Relaxed structures from a DFT study of interstitial C in HfO2 (P21/c)

They can include metastable forms, forms that only their symmetry keeps from distorting, and reference structures, such as a clean host or a free molecule. Many lattices were held, and may come from another functional. Learned potentials proposed many of the starting structures, and made any amorphous part.

A supercell with the defect (1 C, 32 Hf and 64 O atoms, charge +4), relaxed in r2SCAN:
97
Lattice="1.7293 0 -10.4475 9.3624 0 5.2101 -5.1136 -10.3633 0.0068" pbc="T T T"
O -1.486 -8.409 -9.45
Hf -2.624 -9.986 -8.819
O -0.708 -5.946 -8.711
O 1.014 -9.035 -7.932
O 1.057 -3.851 -7.923
O 1.594 -1.319 -7.849
O 1.553 -6.525 -7.74
O -1.742 -9.559 -7.014
O 3.371 -4.318 -7.038
Hf -0.017 -5.402 -6.753
Hf 5.083 -5.384 -6.764
Hf 5.158 -0.128 -6.649
Hf 2.205 -7.952 -6.315
Hf 2.216 -2.798 -6.347
Hf 7.321 -2.79 -6.317
O 3.928 -6.916 -6.058
O 3.961 -1.709 -6.12
O -1.18 -6.95 -6.035
O 5.765 -3.897 -5.356
O 0.632 -9.095 -5.292
O 5.64 -9.129 -5.281
O 0.628 -3.923 -5.343
O 1.126 -1.256 -5.199
O 1.116 -6.439 -5.13
O 6.21 -6.424 -5.135
O 6.275 -1.226 -5.139
O 2.911 -8.585 -4.394
O 2.931 -3.415 -4.436
O 7.975 -3.373 -4.362
O -2.194 -8.661 -4.318
Hf -0.481 -2.424 -4.186
Hf 4.666 -2.381 -4.177
Hf -0.455 -7.552 -4.125
Hf 4.619 -7.525 -4.129
Hf 9.683 -2.455 -4.09
Hf -3.383 -10.258 -3.783
Hf 1.813 -10.13 -3.703
Hf 1.756 -4.977 -3.743
Hf 6.858 -4.984 -3.688
O 8.642 -0.817 -3.451
O -1.633 -6.054 -3.41
O 3.49 -6.006 -3.437
O 3.511 -0.809 -3.379
O 0.189 -9.034 -2.699
O 0.129 -3.934 -2.744
O 5.291 -3.833 -2.732
O 5.244 -8.965 -2.644
O 0.665 -1.43 -2.618
O 0.693 -6.534 -2.511
O 5.805 -6.505 -2.504
O 5.852 -1.358 -2.547
O 2.463 -9.531 -1.76
O 7.596 -4.369 -1.79
O 2.499 -4.318 -1.826
Hf 4.461 -0.177 -1.584
Hf -0.92 -5.464 -1.518
Hf 4.236 -5.406 -1.544
Hf 9.31 -0.208 -1.536
Hf 1.204 -2.977 -1.203
O -2.73 -9.938 -1.091
Hf 1.358 -7.943 -1.053
Hf 6.457 -2.841 -1.116
Hf 6.439 -7.965 -1.036
O -2.031 -7.1 -0.887
O 8.178 -1.772 -0.861
O 2.928 -1.704 -0.887
O 3.088 -6.916 -0.8
C 2.2 -0.682 -0.28
O -0.201 -9.106 -0.094
O 4.863 -9.128 -0.08
O -0.267 -3.908 -0.093
O 4.826 -3.918 -0.115
O 0.815 -1.02 -0.145
O 5.326 -1.286 0.037
O 0.222 -6.423 0.1
O 5.388 -6.438 0.109
O 7.133 -3.452 0.818
O 2.048 -3.402 0.792
O 2.08 -8.613 0.866
O 2.677 -0.593 1.032
Hf -1.345 -7.558 1.113
Hf 3.817 -7.561 1.103
Hf 3.849 -2.514 1.068
Hf 0.866 -10.136 1.502
Hf 0.904 -4.975 1.529
Hf 6.022 -5.003 1.544
O 7.71 -0.856 1.748
O 2.649 -6.01 1.771
O 4.472 -3.846 2.511
O 4.619 -9.072 2.564
O 4.918 -6.535 2.736
O 4.772 -1.33 2.666
O 1.598 -9.541 3.421
O 6.728 -4.359 3.487
Hf 8.462 -0.176 3.58
Hf 5.499 -7.927 4.243
O 7.506 -1.755 4.444

A supercell with the defect (1 C, 32 Hf and 64 O atoms, charge +4), relaxed in HSE06:
97
Lattice="1.7293 0 -10.4475 9.3624 0 5.2101 -5.1136 -10.3633 0.0068" pbc="T T T"
O -1.485 -8.41 -9.453
Hf -2.619 -9.981 -8.818
O -0.717 -5.959 -8.69
O 1.025 -9.036 -7.934
O 1.066 -3.852 -7.929
O 1.587 -1.315 -7.851
O 1.543 -6.522 -7.731
O 3.385 -4.296 -7.06
O -1.735 -9.55 -7.022
Hf -0.02 -5.401 -6.752
Hf 5.078 -5.384 -6.765
Hf 5.158 -0.126 -6.643
Hf 2.21 -7.95 -6.313
Hf 2.221 -2.798 -6.348
Hf 7.321 -2.794 -6.319
O 3.953 -1.695 -6.105
O -1.19 -6.935 -6.016
O 3.914 -6.893 -6.035
O 5.772 -3.895 -5.365
O 0.641 -9.093 -5.297
O 5.647 -9.124 -5.281
O 0.639 -3.92 -5.348
O 1.119 -1.257 -5.199
O 1.107 -6.441 -5.122
O 6.2 -6.426 -5.128
O 6.267 -1.226 -5.135
O 2.943 -3.431 -4.456
O 2.922 -8.604 -4.411
O 7.984 -3.392 -4.384
O -2.188 -8.671 -4.33
Hf -0.485 -2.424 -4.189
Hf 4.662 -2.379 -4.178
Hf -0.459 -7.553 -4.123
Hf 4.614 -7.525 -4.128
Hf 9.675 -2.459 -4.09
Hf -3.381 -10.261 -3.79
Hf 1.816 -10.13 -3.701
Hf 1.76 -4.978 -3.744
Hf 6.859 -4.984 -3.684
O -1.641 -6.069 -3.392
O 3.477 -6.026 -3.417
O 3.504 -0.816 -3.371
O 8.625 -0.84 -3.431
O 0.142 -3.936 -2.75
O 0.193 -9.041 -2.702
O 5.301 -3.835 -2.74
O 5.253 -8.965 -2.646
O 0.656 -1.429 -2.623
O 0.682 -6.537 -2.503
O 5.795 -6.501 -2.496
O 5.843 -1.357 -2.543
O 2.476 -9.512 -1.779
O 2.508 -4.306 -1.846
O 7.608 -4.348 -1.807
Hf 4.459 -0.178 -1.584
Hf -0.921 -5.465 -1.518
Hf 4.23 -5.406 -1.543
Hf 9.307 -0.208 -1.538
Hf 1.211 -2.977 -1.208
O -2.722 -9.941 -1.078
Hf 6.461 -2.84 -1.117
Hf 6.442 -7.963 -1.032
Hf 1.363 -7.944 -1.05
O -2.042 -7.082 -0.867
O 2.922 -1.698 -0.882
O 3.077 -6.898 -0.778
O 8.167 -1.754 -0.842
C 2.197 -0.683 -0.278
O 0.826 -1.016 -0.151
O -0.187 -9.105 -0.099
O 4.873 -9.128 -0.084
O -0.257 -3.903 -0.1
O 4.835 -3.914 -0.123
O 5.317 -1.286 0.039
O 0.212 -6.422 0.108
O 5.38 -6.442 0.118
O 2.093 -8.63 0.849
O 7.145 -3.47 0.799
O 2.062 -3.423 0.77
O 2.667 -0.602 1.029
Hf -1.35 -7.554 1.116
Hf 3.814 -7.558 1.104
Hf 3.851 -2.517 1.061
Hf 0.87 -10.133 1.502
Hf 0.909 -4.972 1.529
Hf 6.029 -5.004 1.546
O 2.636 -6.029 1.791
O 7.696 -0.874 1.768
O 4.483 -3.848 2.5
O 4.633 -9.076 2.563
O 4.906 -6.534 2.745
O 4.758 -1.331 2.671
O 1.615 -9.518 3.401
O 6.738 -4.343 3.469
Hf 8.461 -0.175 3.575
Hf 5.497 -7.925 4.253
O 7.506 -1.738 4.461

A supercell with the defect (1 C, 32 Hf and 64 O atoms, charge +4), relaxed in PBEsol:
97
Lattice="1.7293 0 -10.4475 9.3624 0 5.2101 -5.1136 -10.3633 0.0068" pbc="T T T"
O -1.484 -8.411 -9.45
Hf -2.628 -9.985 -8.821
O -0.712 -5.948 -8.705
O 1.017 -9.034 -7.929
O 1.059 -3.851 -7.924
O 1.591 -1.319 -7.844
O 1.553 -6.524 -7.741
O -1.739 -9.557 -7.017
O 3.376 -4.313 -7.043
Hf -0.014 -5.406 -6.753
Hf 5.085 -5.388 -6.764
Hf 5.16 -0.131 -6.646
Hf 2.204 -7.957 -6.315
Hf 2.215 -2.802 -6.346
Hf 7.319 -2.793 -6.318
O 3.925 -6.912 -6.054
O 3.957 -1.705 -6.112
O -1.183 -6.948 -6.031
O 5.767 -3.898 -5.354
O 0.635 -9.095 -5.289
O 5.64 -9.128 -5.281
O 0.631 -3.923 -5.344
O 1.124 -1.257 -5.198
O 1.115 -6.439 -5.131
O 6.21 -6.424 -5.136
O 6.275 -1.226 -5.137
O 2.915 -8.586 -4.397
O 2.934 -3.417 -4.438
O 7.976 -3.373 -4.362
O -2.191 -8.664 -4.324
Hf -0.479 -2.42 -4.187
Hf 4.667 -2.374 -4.175
Hf -0.455 -7.547 -4.125
Hf 4.622 -7.52 -4.129
Hf 9.685 -2.452 -4.092
Hf -3.385 -10.255 -3.782
Hf 1.813 -10.125 -3.702
Hf 1.754 -4.973 -3.743
Hf 6.854 -4.979 -3.687
O 8.642 -0.817 -3.452
O -1.64 -6.058 -3.406
O 3.486 -6.007 -3.434
O 3.512 -0.807 -3.377
O 0.191 -9.032 -2.697
O 0.126 -3.935 -2.747
O 5.291 -3.833 -2.73
O 5.243 -8.963 -2.642
O 0.665 -1.43 -2.62
O 0.69 -6.534 -2.512
O 5.805 -6.506 -2.505
O 5.852 -1.361 -2.548
O 2.465 -9.532 -1.762
O 7.598 -4.368 -1.792
O 2.501 -4.318 -1.829
Hf 4.465 -0.179 -1.583
Hf -0.919 -5.468 -1.518
Hf 4.238 -5.411 -1.543
Hf 9.314 -0.214 -1.536
Hf 1.202 -2.98 -1.205
O -2.729 -9.934 -1.096
Hf 1.355 -7.948 -1.054
Hf 6.456 -2.846 -1.116
Hf 6.439 -7.972 -1.036
O -2.034 -7.097 -0.881
O 8.176 -1.772 -0.861
O 2.928 -1.705 -0.891
O 3.085 -6.916 -0.797
C 2.198 -0.68 -0.284
O 0.81 -1.018 -0.15
O -0.202 -9.105 -0.091
O 4.864 -9.13 -0.08
O -0.269 -3.911 -0.093
O 4.827 -3.919 -0.113
O 5.325 -1.286 0.037
O 0.222 -6.423 0.1
O 5.386 -6.439 0.107
O 7.136 -3.453 0.815
O 2.049 -3.405 0.784
O 2.082 -8.615 0.862
O 2.675 -0.595 1.031
Hf -1.343 -7.554 1.115
Hf 3.818 -7.557 1.103
Hf 3.85 -2.509 1.066
Hf 0.865 -10.132 1.502
Hf 0.903 -4.97 1.527
Hf 6.018 -4.998 1.544
O 7.709 -0.857 1.749
O 2.647 -6.012 1.773
O 4.471 -3.844 2.514
O 4.62 -9.071 2.565
O 4.918 -6.536 2.735
O 4.769 -1.33 2.667
O 1.603 -9.538 3.417
O 6.729 -4.357 3.484
Hf 8.465 -0.181 3.579
Hf 5.497 -7.931 4.245
O 7.505 -1.758 4.443

A supercell with the defect (1 C, 32 Hf and 64 O atoms, charge +4), relaxed in RPBE:
97
Lattice="1.7293 0 -10.4475 9.3624 0 5.2101 -5.1136 -10.3633 0.0068" pbc="T T T"
O -1.502 -8.39 -9.428
Hf -2.633 -9.992 -8.814
O -0.684 -5.912 -8.751
O 0.996 -9.035 -7.93
O 1.045 -3.847 -7.916
O 1.565 -6.534 -7.753
O 1.609 -1.329 -7.849
O -1.76 -9.584 -6.989
O 3.343 -4.364 -6.997
Hf -0.013 -5.403 -6.756
Hf 5.087 -5.384 -6.764
Hf 5.159 -0.133 -6.652
Hf 2.202 -7.956 -6.319
Hf 2.214 -2.799 -6.347
Hf 7.324 -2.784 -6.316
O 3.982 -1.743 -6.155
O -1.157 -6.984 -6.068
O 3.959 -6.966 -6.103
O 0.62 -9.101 -5.284
O 5.624 -9.137 -5.277
O 0.615 -3.929 -5.335
O 5.757 -3.902 -5.346
O 1.14 -1.252 -5.202
O 1.131 -6.435 -5.142
O 6.221 -6.417 -5.144
O 6.288 -1.222 -5.147
O 2.884 -8.541 -4.357
O 2.909 -3.381 -4.404
O -2.211 -8.635 -4.288
O 7.951 -3.329 -4.318
Hf -0.477 -2.424 -4.186
Hf 4.67 -2.383 -4.178
Hf -0.453 -7.55 -4.128
Hf 4.624 -7.524 -4.132
Hf 9.691 -2.45 -4.092
Hf -3.383 -10.254 -3.774
Hf 1.817 -10.129 -3.706
Hf 1.753 -4.975 -3.743
Hf 6.859 -4.983 -3.689
O 3.518 -5.964 -3.478
O 8.685 -0.765 -3.497
O -1.617 -6.021 -3.442
O 3.528 -0.789 -3.401
O 0.185 -9.021 -2.696
O 0.107 -3.931 -2.738
O 5.277 -3.828 -2.722
O 5.229 -8.96 -2.635
O 0.678 -1.434 -2.617
O 5.868 -1.362 -2.558
O 0.708 -6.531 -2.521
O 5.819 -6.512 -2.514
O 7.57 -4.413 -1.752
O 2.482 -4.344 -1.792
O 2.434 -9.577 -1.721
Hf 4.469 -0.175 -1.59
Hf -0.925 -5.467 -1.517
Hf 4.242 -5.407 -1.545
Hf 9.312 -0.21 -1.532
Hf 1.192 -2.979 -1.196
O -2.735 -9.933 -1.108
Hf 1.356 -7.942 -1.056
Hf 6.456 -2.843 -1.114
Hf 6.439 -7.966 -1.036
O -2.012 -7.139 -0.924
O 8.207 -1.816 -0.904
O 2.933 -1.711 -0.9
O 3.113 -6.955 -0.839
C 2.202 -0.679 -0.286
O -0.213 -9.108 -0.089
O 4.85 -9.132 -0.071
O -0.283 -3.92 -0.084
O 4.809 -3.923 -0.106
O 0.807 -1.023 -0.139
O 5.339 -1.286 0.031
O 0.235 -6.423 0.09
O 5.401 -6.432 0.1
O 2.018 -3.364 0.833
O 2.054 -8.574 0.907
O 7.107 -3.409 0.856
O 2.69 -0.575 1.029
Hf -1.345 -7.564 1.107
Hf 3.819 -7.563 1.104
Hf 3.842 -2.51 1.076
Hf 0.863 -10.141 1.499
Hf 0.902 -4.979 1.53
Hf 6.013 -4.999 1.544
O 2.679 -5.968 1.73
O 7.741 -0.813 1.707
O 4.457 -3.84 2.526
O 4.601 -9.067 2.57
O 4.934 -6.539 2.726
O 4.79 -1.332 2.657
O 1.561 -9.593 3.46
O 6.702 -4.394 3.525
Hf 8.457 -0.177 3.583
Hf 5.499 -7.929 4.237
O 7.519 -1.794 4.409
